Relaxed crystal structures

MgMoO4·H2O (P-1), relaxed in r2SCAN:
{"group": "P-1", "cell": {"a": 5.656, "b": 5.832, "c": 6.889, "alpha": 100.8, "beta": 95.12, "gamma": 106.34}, "sites": [["Mg", "2i", 0.1405, 0.2092, 0.1937], ["Mo", "2i", 0.2449, 0.3787, 0.7489], ["O", "2i", 0.1202, 0.1386, 0.8758], ["O", "2i", 0.1428, 0.2687, 0.4944], ["O", "2i", 0.1425, 0.6342, 0.8303], ["O", "2i", 0.4085, 0.0295, 0.2173], ["O", "2i", 0.4243, 0.5292, 0.2066], ["H", "2i", 0.3691, 0.8525, 0.1895], ["H", "2i", 0.424, 0.9057, 0.8126]]}

Sr2HoMoO6 (P21/c), relaxed in r2SCAN:
{"group": "P2_1/c", "cell": {"a": 5.76, "b": 5.802, "c": 10.083, "beta": 125.09}, "sites": [["Sr", "4e", 0.2526, 0.035, 0.7479], ["Ho", "2a", 0, 0, 0], ["Mo", "2d", 0.5, 0, 0.5], ["O", "4e", 0.1931, 0.0179, 0.2628], ["O", "4e", 0.2576, 0.6956, 0.0365], ["O", "4e", 0.3487, 0.2288, 0.0371]]}

Ca2HoMoO6 (P21/c), relaxed in r2SCAN:
{"group": "P2_1/n", "cell": {"a": 5.545, "b": 5.751, "c": 8.037, "beta": 89.72}, "sites": [["Ca", "4e", 0.9882, 0.5556, 0.2452], ["Ho", "2a", 0, 0, 0], ["Mo", "2d", 0, 0, 0.5], ["O", "4e", 0.107, 0.9549, 0.2632], ["O", "4e", 0.6714, 0.7808, 0.0593], ["O", "4e", 0.7938, 0.3165, 0.0542]]}
